Relaxed crystal structures

BaPt2Si2 (Fddd), relaxed in r2SCAN:
{"group": "Fddd", "origin": 2, "cell": {"a": 6.91, "b": 11.063, "c": 11.463}, "sites": [["Ba", "8a", 0.125, 0.125, 0.125], ["Pt", "16f", 0.125, 0.4912, 0.125], ["Si", "16g", 0.125, 0.125, 0.4561]]}

BaPt2Sn2 (P21/m), relaxed in r2SCAN:
{"group": "P2_1/m", "cell": {"a": 4.864, "b": 4.751, "c": 10.519, "beta": 92.51}, "sites": [["Ba", "2e", 0.2364, 0.25, 0.247], ["Pt", "2e", 0.2667, 0.25, 0.6259], ["Pt", "2e", 0.8174, 0.25, 0.0045], ["Sn", "2e", 0.3025, 0.25, 0.8867], ["Sn", "2e", 0.7551, 0.25, 0.5012]]}

SrPd2Pb2 (P4/nmm), relaxed in r2SCAN:
{"group": "P4/nmm", "origin": 2, "cell": {"a": 4.793, "c": 10.953}, "sites": [["Sr", "2c", 0.25, 0.25, 0.241], ["Pd", "2a", 0.75, 0.25, 0], ["Pd", "2c", 0.25, 0.25, 0.6329], ["Pb", "2b", 0.75, 0.25, 0.5], ["Pb", "2c", 0.25, 0.25, 0.8801]]}

BaPt2Pb2 (P21/m), relaxed in r2SCAN:
{"group": "P2_1/m", "cell": {"a": 5.038, "b": 4.849, "c": 10.7, "beta": 93.11}, "sites": [["Ba", "2e", 0.2322, 0.25, 0.2447], ["Pt", "2e", 0.2719, 0.25, 0.6294], ["Pt", "2e", 0.8352, 0.25, 0.0062], ["Pb", "2e", 0.3169, 0.25, 0.8894], ["Pb", "2e", 0.7564, 0.25, 0.5017]]}
